Relaxed structures: amorphous Ti0.9Al0.1O1.42N0.35 on GaN

The learned potential PET-MAD made the insulator by melting and quenching. DFT then relaxed each cell, the stacks only partly.

A periodic stack with two interfaces, and hydrogen caps where the channel is cut (Al4Ga120H18N136O65Ti37), relaxed in r2SCAN:
380
Lattice="9.5674 5.5237 0 -9.5674 5.5237 0 0 0 45.8976" pbc="T T T"
Ga 1.565 2.782 0.047
Ga 4.729 2.767 0
Ga -6.419 5.521 0.009
Ga -0.037 5.52 0.044
Ga 3.143 5.532 0
Ga -1.662 8.31 0.011
Ga 4.753 8.27 0.042
Ga -3.223 5.512 0.092
N -0.039 1.833 0.638
N 3.163 1.838 0.647
N -4.829 4.594 0.647
N 4.745 4.612 0.616
N 7.934 4.629 0.613
N -0.048 7.391 0.593
N 1.538 10.135 0.612
N -1.624 4.583 0.651
N 1.573 4.629 0.688
N -3.235 7.372 0.65
N 3.164 7.353 0.665
N 6.355 7.357 0.667
Ga -0.008 1.837 2.586
Ga 3.188 1.842 2.595
Ga -4.793 4.599 2.602
Ga -1.595 4.594 2.603
Ga 1.597 4.608 2.613
Ga 4.779 4.608 2.581
Ga 7.969 4.614 2.577
Ga -3.196 7.371 2.602
Ga -0.005 7.371 2.576
Ga 3.187 7.36 2.602
Ga 6.378 7.362 2.597
Ga 1.582 10.13 2.576
N 0 0 3.237
N -4.784 2.762 3.237
N -1.595 2.762 3.237
N 1.595 2.762 3.237
N 4.784 2.762 3.237
N -6.378 5.524 3.237
N -3.189 5.524 3.237
N 0 5.524 3.237
N 3.189 5.524 3.237
N 6.378 5.524 3.237
N -1.595 8.286 3.237
N 1.595 8.286 3.237
Ga 0 0 5.194
Ga -4.784 2.762 5.194
Ga -1.595 2.762 5.194
Ga 1.595 2.762 5.194
Ga 4.784 2.762 5.194
Ga -6.378 5.524 5.194
Ga -3.189 5.524 5.194
Ga 0 5.524 5.194
Ga 3.189 5.524 5.194
Ga 6.378 5.524 5.194
Ga -1.595 8.286 5.194
Ga 1.595 8.286 5.194
N -3.189 1.841 5.835
N 0 1.841 5.835
N 3.189 1.841 5.835
N -7.973 4.603 5.835
N -4.784 4.603 5.835
N -1.595 4.603 5.835
N 1.595 4.603 5.835
N 4.784 4.603 5.835
N 7.973 4.603 5.835
N -3.189 7.365 5.835
N 0 7.365 5.835
N 3.189 7.365 5.835
Ga -3.189 1.841 7.792
Ga 0 1.841 7.792
Ga 3.189 1.841 7.792
Ga -7.973 4.603 7.792
Ga -4.784 4.603 7.792
Ga -1.595 4.603 7.792
Ga 1.595 4.603 7.792
Ga 4.784 4.603 7.792
Ga 7.973 4.603 7.792
Ga -3.189 7.365 7.792
Ga 0 7.365 7.792
Ga 3.189 7.365 7.792
N 0 0 8.432
N -4.784 2.762 8.432
N -1.595 2.762 8.432
N 1.595 2.762 8.432
N 4.784 2.762 8.432
N -6.378 5.524 8.432
N -3.189 5.524 8.432
N 0 5.524 8.432
N 3.189 5.524 8.432
N 6.378 5.524 8.432
N -1.595 8.286 8.432
N 1.595 8.286 8.432
Ga 0 0 10.389
Ga -4.784 2.762 10.389
Ga -1.595 2.762 10.389
Ga 1.595 2.762 10.389
Ga 4.784 2.762 10.389
Ga -6.378 5.524 10.389
Ga -3.189 5.524 10.389
Ga 0 5.524 10.389
Ga 3.189 5.524 10.389
Ga 6.378 5.524 10.389
Ga -1.595 8.286 10.389
Ga 1.595 8.286 10.389
N -3.189 1.841 11.029
N 0 1.841 11.029
N 3.189 1.841 11.029
N -7.973 4.603 11.029
N -4.784 4.603 11.029
N -1.595 4.603 11.029
N 1.595 4.603 11.029
N 4.784 4.603 11.029
N 7.973 4.603 11.029
N -3.189 7.365 11.029
N 0 7.365 11.029
N 3.189 7.365 11.029
H -3.189 1.841 12.049
H 0 1.841 12.049
H 3.189 1.841 12.049
H -7.973 4.603 12.049
H -1.595 4.603 12.049
H 4.784 4.603 12.049
H -3.189 7.365 12.049
H 0 7.365 12.049
H 3.189 7.365 12.049
H -3.189 1.841 16.009
H 0 1.841 16.009
H 3.189 1.841 16.009
H -7.973 4.603 16.009
H -1.595 4.603 16.009
H 4.784 4.603 16.009
H -3.189 7.365 16.009
H 0 7.365 16.009
H 3.189 7.365 16.009
N -3.189 1.841 17.029
N 0 1.841 17.029
N 3.189 1.841 17.029
N -7.973 4.603 17.029
N -4.784 4.603 17.029
N -1.595 4.603 17.029
N 1.595 4.603 17.029
N 4.784 4.603 17.029
N 7.973 4.603 17.029
N -3.189 7.365 17.029
N 0 7.365 17.029
N 3.189 7.365 17.029
Ga 0 0 17.669
Ga -4.784 2.762 17.669
Ga -1.595 2.762 17.669
Ga 1.595 2.762 17.669
Ga 4.784 2.762 17.669
Ga -6.378 5.524 17.669
Ga -3.189 5.524 17.669
Ga 0 5.524 17.669
Ga 3.189 5.524 17.669
Ga 6.378 5.524 17.669
Ga -1.595 8.286 17.669
Ga 1.595 8.286 17.669
N 0 0 19.626
N -4.784 2.762 19.626
N -1.595 2.762 19.626
N 1.595 2.762 19.626
N 4.784 2.762 19.626
N -6.378 5.524 19.626
N -3.189 5.524 19.626
N 0 5.524 19.626
N 3.189 5.524 19.626
N 6.378 5.524 19.626
N -1.595 8.286 19.626
N 1.595 8.286 19.626
Ga -3.189 1.841 20.266
Ga 0 1.841 20.266
Ga 3.189 1.841 20.266
Ga -7.973 4.603 20.266
Ga -4.784 4.603 20.266
Ga -1.595 4.603 20.266
Ga 1.595 4.603 20.266
Ga 4.784 4.603 20.266
Ga 7.973 4.603 20.266
Ga -3.189 7.365 20.266
Ga 0 7.365 20.266
Ga 3.189 7.365 20.266
N -3.189 1.841 22.223
N 0 1.841 22.223
N 3.189 1.841 22.223
N -7.973 4.603 22.223
N -4.784 4.603 22.223
N -1.595 4.603 22.223
N 1.595 4.603 22.223
N 4.784 4.603 22.223
N 7.973 4.603 22.223
N -3.189 7.365 22.223
N 0 7.365 22.223
N 3.189 7.365 22.223
Ga 0 0 22.863
Ga -4.784 2.762 22.863
Ga -1.595 2.762 22.863
Ga 1.595 2.762 22.863
Ga 4.784 2.762 22.863
Ga -6.378 5.524 22.863
Ga -3.189 5.524 22.863
Ga 0 5.524 22.863
Ga 3.189 5.524 22.863
Ga 6.378 5.524 22.863
Ga -1.595 8.286 22.863
Ga 1.595 8.286 22.863
N 0 0 24.82
N -4.784 2.762 24.82
N -1.595 2.762 24.82
N 1.595 2.762 24.82
N 4.784 2.762 24.82
N -6.378 5.524 24.82
N -3.189 5.524 24.82
N 0 5.524 24.82
N 3.189 5.524 24.82
N 6.378 5.524 24.82
N -1.595 8.286 24.82
N 1.595 8.286 24.82
Ga 3.203 1.852 25.435
Ga 0 1.842 25.485
Ga -4.781 4.596 25.459
Ga -1.591 4.592 25.467
Ga 1.606 4.613 25.452
Ga 4.799 4.609 25.479
Ga 7.972 4.609 25.501
Ga -3.187 7.362 25.467
Ga -0.002 7.366 25.461
Ga 3.189 7.369 25.498
Ga 6.384 7.354 25.49
Ga 1.588 10.128 25.451
N 0.049 1.859 27.445
N 3.26 1.882 27.355
N -7.957 4.613 27.375
N -4.771 4.581 27.406
N -1.557 4.57 27.407
N 1.653 4.644 27.4
N 4.851 4.622 27.405
N -3.151 7.336 27.419
N 6.409 7.341 27.432
N 0.009 7.351 27.408
N 3.193 7.386 27.492
N -1.559 10.124 27.469
Ga -6.351 5.547 27.943
Ga 1.674 2.801 27.966
Ga -3.162 5.49 28.038
Ga 0.027 5.497 27.994
Ga -1.577 2.737 28.112
Ga -4.738 2.756 28.076
Ga -9.519 5.527 28.111
Ga 3.264 5.525 28.076
Ga -4.715 8.298 28.054
Ga -1.578 8.271 28.05
Ga 1.578 8.333 28.058
Ga 6.423 5.522 28.206
O -6.625 5.854 29.701
O 1.914 3.015 29.828
O -3.199 5.159 29.813
N 5.082 2.992 29.945
O 3.593 5.396 29.916
O 0.071 5.562 29.876
O 5.039 8.082 29.935
O 1.078 8.432 29.85
N 0.169 0.106 30.01
O -1.638 2.688 29.96
O -1.564 8.114 29.966
N 6.537 5.497 30.15
Al -0.059 7.191 30.529
Ti 1.756 1.183 30.679
Ti 3.632 3.693 30.806
Ti -3.073 3.871 31.013
Ti 5.043 6.579 30.984
Ti -2.952 9.127 30.972
Ti 0.069 3.986 31.209
Ti 0.481 9.768 31.265
Ti -1.415 1.026 31.364
O 0.171 2.146 31.567
O 3.08 2.052 31.865
O -1.458 4.406 31.947
O -1.222 10.19 31.875
O 4.838 4.419 32.133
O 3.471 6.949 32.101
O 6.431 7.303 32.061
O 0.493 7.564 32.142
O -7.878 5.323 32.157
O -4.083 4.439 32.346
N 1.373 4.702 32.42
O -2.762 8.032 32.484
Ti 2.048 6.571 33.009
Ti -6.768 6.677 33.432
O -1.144 1.207 33.49
O 1.236 1.898 34.026
Ti 1.75 3.862 34.086
Ti 4.598 4.333 34.056
Al -3.854 4.496 34.059
Ti -2.243 7.685 34.162
N 3.019 5.242 34.336
N 3.628 2.601 34.357
O -5.712 5.393 34.399
O 1.909 7.986 34.444
Ti -2.575 1.705 34.455
O -1.209 9.387 34.493
O -4.808 2.994 34.591
O 5.914 5.635 34.562
O -2.351 3.645 34.76
N -3.161 6.099 34.791
Ti 0.122 0.835 35.145
Ti -6.343 3.69 35.09
O -0.657 6.934 35.067
O 0.334 4.371 35.156
O 1.102 10.319 35.219
N -3.582 8.658 35.31
Ti -4.653 7.126 35.489
Ti -1.261 5.081 35.564
Ti 0.356 8.524 35.559
Ti 7.241 4.617 35.685
N 7.901 6.44 35.905
O 0.862 1.644 36.662
O -5.937 4.011 36.828
O 1.262 8.232 37.03
O -1.223 9.238 36.998
O -5.023 6.601 37.232
N -1.182 4.974 37.455
Ti -5.649 5.188 38.128
Ti 1.04 1.467 38.423
O 1.719 5.981 38.533
Ti 0.468 4.751 38.632
Al 1.766 7.719 38.62
Ti -1.392 8.814 38.773
Ti -2.255 5.577 38.911
O -7.19 5.759 38.856
N -2.407 7.365 38.949
O -0.605 1.08 39.191
N 1.414 3.123 39.184
O -4.171 4.668 39.339
O 3.303 8.366 39.252
O 7.063 4.632 39.429
O 5.965 7.405 39.584
O 0.291 8.166 39.584
Ti 7.388 6.284 39.944
N -0.695 5.408 40.012
Ti -4.775 3.082 40.212
Al 1.903 2.911 40.922
Ti -0.269 7.018 41.05
N 1.866 1.224 41.788
O -3.404 3.429 41.832
O -6.213 3.63 41.801
O 3.08 4.006 41.764
O 7.605 6.276 41.833
O -0.789 9.06 41.804
O 0.433 3.453 41.9
N 1.338 6.574 41.913
O 6.03 3.857 42.036
O 4.519 6.498 42.026
O -2.053 6.623 42.031
O -4.626 6.201 42.061
Ti -6.389 5.501 42.35
Ti -3.122 5.178 42.444
Ti 4.416 4.804 42.695
Ti 2.77 7.522 42.729
Ti 8.005 4.651 42.841
Ti 0.508 1.834 43.004
Ti -3.393 7.882 42.982
Ti -3.291 1.919 43.136
Ti 1.277 4.679 43.109
O 9.335 5.642 43.931
O -1.824 2.543 44.028
O 4.758 2.897 44.033
O 3.033 5.481 43.985
O 6.218 5.617 43.982
N 1.429 2.929 44.101
O 0.033 5.394 44.122
O -6.502 5.496 44.081
O 4.88 8.056 44.116
O 1.909 8.218 44.101
O -2.039 8.591 44.08
O -3.201 5.591 44.158
Ga 9.521 5.538 45.833
Ga -1.631 2.747 45.885
Ga 6.327 5.539 45.86
Ga 1.589 8.288 45.889

A periodic stack with two interfaces, and hydrogen caps where the channel is cut (Al4Ga120H18N136O65Ti37), relaxed in r2SCAN:
380
Lattice="9.5674 5.5237 0 -9.5674 5.5237 0 0 0 45.8687" pbc="T T T"
Ga -3.188 5.519 0.027
Ga 4.801 8.264 0.039
Ga 1.622 8.294 0.053
Ga -1.569 8.218 0.163
Ga 1.589 2.727 0.289
N 4.864 4.619 0.486
N -8.029 4.66 0.544
N -3.136 1.813 0.574
N -0.009 1.782 0.608
N -1.541 4.615 0.612
N 1.627 4.591 0.597
N -6.36 7.352 0.623
N -4.782 4.59 0.671
N -3.204 7.348 0.706
N 0.065 7.339 0.714
N 3.215 7.349 0.697
N -1.591 10.033 0.79
Ga -7.991 4.618 2.541
Ga 4.806 4.61 2.519
Ga -0.02 1.818 2.598
Ga -4.782 4.6 2.597
Ga -1.587 4.606 2.57
Ga 1.596 4.625 2.599
Ga -6.358 7.352 2.608
Ga -3.194 7.363 2.616
Ga 0.011 7.363 2.623
Ga 3.193 7.365 2.608
Ga 6.384 7.356 2.55
Ga -1.596 10.12 2.658
N 0 0 3.237
N -4.784 2.762 3.237
N -1.595 2.762 3.237
N 1.595 2.762 3.237
N 4.784 2.762 3.237
N -6.378 5.524 3.237
N -3.189 5.524 3.237
N 0 5.524 3.237
N 3.189 5.524 3.237
N 6.378 5.524 3.237
N -1.595 8.286 3.237
N 1.595 8.286 3.237
Ga 0 0 5.194
Ga -4.784 2.762 5.194
Ga -1.595 2.762 5.194
Ga 1.595 2.762 5.194
Ga 4.784 2.762 5.194
Ga -6.378 5.524 5.194
Ga -3.189 5.524 5.194
Ga 0 5.524 5.194
Ga 3.189 5.524 5.194
Ga 6.378 5.524 5.194
Ga -1.595 8.286 5.194
Ga 1.595 8.286 5.194
N -3.189 1.841 5.835
N 0 1.841 5.835
N 3.189 1.841 5.835
N -7.973 4.603 5.835
N -4.784 4.603 5.835
N -1.595 4.603 5.835
N 1.595 4.603 5.835
N 4.784 4.603 5.835
N 7.973 4.603 5.835
N -3.189 7.365 5.835
N 0 7.365 5.835
N 3.189 7.365 5.835
Ga -3.189 1.841 7.792
Ga 0 1.841 7.792
Ga 3.189 1.841 7.792
Ga -7.973 4.603 7.792
Ga -4.784 4.603 7.792
Ga -1.595 4.603 7.792
Ga 1.595 4.603 7.792
Ga 4.784 4.603 7.792
Ga 7.973 4.603 7.792
Ga -3.189 7.365 7.792
Ga 0 7.365 7.792
Ga 3.189 7.365 7.792
N 0 0 8.432
N -4.784 2.762 8.432
N -1.595 2.762 8.432
N 1.595 2.762 8.432
N 4.784 2.762 8.432
N -6.378 5.524 8.432
N -3.189 5.524 8.432
N 0 5.524 8.432
N 3.189 5.524 8.432
N 6.378 5.524 8.432
N -1.595 8.286 8.432
N 1.595 8.286 8.432
Ga 0 0 10.389
Ga -4.784 2.762 10.389
Ga -1.595 2.762 10.389
Ga 1.595 2.762 10.389
Ga 4.784 2.762 10.389
Ga -6.378 5.524 10.389
Ga -3.189 5.524 10.389
Ga 0 5.524 10.389
Ga 3.189 5.524 10.389
Ga 6.378 5.524 10.389
Ga -1.595 8.286 10.389
Ga 1.595 8.286 10.389
N -3.189 1.841 11.029
N 0 1.841 11.029
N 3.189 1.841 11.029
N -7.973 4.603 11.029
N -4.784 4.603 11.029
N -1.595 4.603 11.029
N 1.595 4.603 11.029
N 4.784 4.603 11.029
N 7.973 4.603 11.029
N -3.189 7.365 11.029
N 0 7.365 11.029
N 3.189 7.365 11.029
H -3.189 1.841 12.049
H 0 1.841 12.049
H 3.189 1.841 12.049
H -7.973 4.603 12.049
H -1.595 4.603 12.049
H 4.784 4.603 12.049
H -3.189 7.365 12.049
H 0 7.365 12.049
H 3.189 7.365 12.049
H -3.189 1.841 16.009
H 0 1.841 16.009
H 3.189 1.841 16.009
H -7.973 4.603 16.009
H -1.595 4.603 16.009
H 4.784 4.603 16.009
H -3.189 7.365 16.009
H 0 7.365 16.009
H 3.189 7.365 16.009
N -3.189 1.841 17.029
N 0 1.841 17.029
N 3.189 1.841 17.029
N -7.973 4.603 17.029
N -4.784 4.603 17.029
N -1.595 4.603 17.029
N 1.595 4.603 17.029
N 4.784 4.603 17.029
N 7.973 4.603 17.029
N -3.189 7.365 17.029
N 0 7.365 17.029
N 3.189 7.365 17.029
Ga 0 0 17.669
Ga -4.784 2.762 17.669
Ga -1.595 2.762 17.669
Ga 1.595 2.762 17.669
Ga 4.784 2.762 17.669
Ga -6.378 5.524 17.669
Ga -3.189 5.524 17.669
Ga 0 5.524 17.669
Ga 3.189 5.524 17.669
Ga 6.378 5.524 17.669
Ga -1.595 8.286 17.669
Ga 1.595 8.286 17.669
N 0 0 19.626
N -4.784 2.762 19.626
N -1.595 2.762 19.626
N 1.595 2.762 19.626
N 4.784 2.762 19.626
N -6.378 5.524 19.626
N -3.189 5.524 19.626
N 0 5.524 19.626
N 3.189 5.524 19.626
N 6.378 5.524 19.626
N -1.595 8.286 19.626
N 1.595 8.286 19.626
Ga -3.189 1.841 20.266
Ga 0 1.841 20.266
Ga 3.189 1.841 20.266
Ga -7.973 4.603 20.266
Ga -4.784 4.603 20.266
Ga -1.595 4.603 20.266
Ga 1.595 4.603 20.266
Ga 4.784 4.603 20.266
Ga 7.973 4.603 20.266
Ga -3.189 7.365 20.266
Ga 0 7.365 20.266
Ga 3.189 7.365 20.266
N -3.189 1.841 22.223
N 0 1.841 22.223
N 3.189 1.841 22.223
N -7.973 4.603 22.223
N -4.784 4.603 22.223
N -1.595 4.603 22.223
N 1.595 4.603 22.223
N 4.784 4.603 22.223
N 7.973 4.603 22.223
N -3.189 7.365 22.223
N 0 7.365 22.223
N 3.189 7.365 22.223
Ga 0 0 22.863
Ga -4.784 2.762 22.863
Ga -1.595 2.762 22.863
Ga 1.595 2.762 22.863
Ga 4.784 2.762 22.863
Ga -6.378 5.524 22.863
Ga -3.189 5.524 22.863
Ga 0 5.524 22.863
Ga 3.189 5.524 22.863
Ga 6.378 5.524 22.863
Ga -1.595 8.286 22.863
Ga 1.595 8.286 22.863
N 0 0 24.82
N -4.784 2.762 24.82
N -1.595 2.762 24.82
N 1.595 2.762 24.82
N 4.784 2.762 24.82
N -6.378 5.524 24.82
N -3.189 5.524 24.82
N 0 5.524 24.82
N 3.189 5.524 24.82
N 6.378 5.524 24.82
N -1.595 8.286 24.82
N 1.595 8.286 24.82
Ga -3.192 1.843 25.444
Ga -1.606 10.119 25.424
Ga -0.002 1.838 25.464
Ga 3.182 1.846 25.456
Ga -7.971 4.605 25.457
Ga -4.78 4.612 25.47
Ga -1.588 4.618 25.482
Ga 1.592 4.606 25.484
Ga 4.774 4.603 25.462
Ga -3.19 7.368 25.484
Ga -0.007 7.377 25.497
Ga 3.194 7.363 25.488
N 7.908 4.588 27.32
N -0.03 1.825 27.423
N -3.198 1.865 27.369
N 3.142 1.87 27.396
N -7.973 4.628 27.4
N 1.569 4.617 27.436
N 4.734 4.601 27.4
N -4.779 4.662 27.412
N -1.569 4.66 27.453
N -3.217 7.382 27.46
N -0.025 7.432 27.474
N 3.199 7.372 27.457
Ga -1.617 2.78 27.984
Ga 4.731 2.761 28.024
Ga 6.352 5.546 27.978
Ga -6.386 5.561 28.018
Ga -0.063 10.996 27.981
Ga -4.768 2.797 28.079
Ga 1.547 2.769 28.078
Ga 3.163 5.53 28.107
Ga -3.184 5.555 28.091
Ga 0.035 5.596 28.13
Ga 1.613 8.325 28.055
Ga -1.646 8.352 28.125
O -0.438 10.544 29.701
O -1.638 2.959 29.848
O -4.483 3.109 29.815
N 6.252 5.353 29.836
O 4.506 2.697 29.929
O -6.482 5.75 29.873
O 0.47 5.911 29.942
O 1.799 8.472 29.901
N 1.39 2.712 30.001
O 3.184 5.283 29.958
O -2.925 5.537 30.017
O -1.895 8.311 30.003
Al -3.099 3.784 30.547
Ti 4.773 4.431 30.7
Ti 2.807 1.967 30.933
Al -0.27 2.452 30.872
Ti 7.713 4.862 30.858
Al -2.528 6.977 31.044
Ti -7.125 4.347 31.07
Ti 1.517 4.787 31.21
Ti 0.541 7.548 31.227
O -0.81 0.987 31.693
N 0 3.9 32.046
N 3.005 3.644 32.077
O -5.825 3.72 32.093
N 5.998 4.268 32.071
O -7.587 6.211 32.068
O -1.06 7.042 32.065
N 0.868 9.305 32.07
O -3.021 3.507 32.294
N 1.616 6.435 32.302
O -3.42 6.809 32.573
Ti -9.181 5.398 32.861
O -1.377 10.181 33.206
Ti -4.705 2.859 33.282
Ti -1.37 3.676 33.281
O 5.55 6.727 33.407
Ti 6.279 5.026 33.686
Ti -2.146 6.906 33.854
Ti 2.989 3.836 33.958
Ti 1.514 7.003 34.09
O -0.843 2.244 34.322
N -1.75 5.104 34.405
O 3.062 7.957 34.437
O 4.611 4.432 34.548
O -0.2 7.738 34.476
O 3.451 2.225 34.583
O -2.767 8.752 34.618
O 0.576 10.48 34.662
O -4.292 3.779 34.761
O 1.861 5.286 34.837
Ti -0.908 9.554 35.046
Ti -4.499 8.188 35.45
O 7.539 5.569 35.57
N -3.4 6.67 35.627
Ti -2.988 4.837 35.916
Ti -1.233 1.67 35.975
Ti -5.846 3.383 36.115
O 0.357 1.169 36.793
O -2.197 3.045 36.765
O 2.826 3.564 36.779
Ti 1.651 5.09 36.821
O 1.99 9.351 36.823
O -1.035 8.633 36.968
N 0.303 3.961 37.104
O -4.641 4.504 37.055
O 4.129 7.672 37.219
O 1.048 6.825 37.255
O -4.2 8.522 37.252
Ti -2.499 7.477 37.437
O -2.026 5.64 37.453
Ti 1.24 2.416 37.738
Ti 0.761 8.572 37.806
Ti 3.781 3.527 38.464
Ti -1.281 4.11 38.464
Ti -4.647 3.354 38.68
O 2.478 5.022 38.722
N 2.868 2.01 38.943
O -0.132 2.393 39.104
O -2.688 7.706 39.221
O 0.419 10.219 39.249
O 7.32 5.945 39.303
N -2.907 3.753 39.432
O -5.72 4.555 39.431
O -0.313 5.283 39.483
O 1.316 7.912 39.528
Ti 1.298 6.027 39.736
O 4.779 7.211 39.713
Ti -0.533 0.688 39.779
O 4.927 4.213 39.815
Al -6.185 6.143 40.126
Ti 5.876 6.019 40.418
Ti -3.573 8.295 40.719
Ti 1.374 9.377 40.862
O -5.006 7.09 41.148
Ti -3.082 3.667 41.332
O -7.349 5.386 41.252
O 1.536 5.861 41.486
O -0.372 0.872 41.56
O 6.604 4.405 41.651
N -3.046 1.786 41.817
O 2.598 8.248 41.846
O -1.696 4.624 41.932
O -0.084 9.076 41.934
O -4.625 4.528 42.009
N -2.58 7.422 42.088
Ti -1.665 9.167 42.808
Ti -1.569 1.368 42.885
Ti -4.504 6.495 43.02
Ti -5.97 3.752 43.075
Ti -1.63 6.103 43.071
Ti 1.79 6.699 43.127
O -1.205 2.718 44.021
O -6.071 5.456 43.981
N -3.111 5.669 44.042
O 2.97 5.732 44
O 0.173 5.927 43.965
O -4.851 7.94 44.013
O 1.859 8.347 44.119
O 4.644 8.298 44.094
N 7.896 5.373 44.157
O -1.421 8.038 44.233
Ga 6.577 5.483 45.729
Ga 9.37 5.454 45.735
Ga -1.564 2.79 45.802
Ga -6.362 5.503 45.822
Ga 0.045 5.562 45.817
Ga 3.241 5.555 45.81
Ga -4.741 8.262 45.811
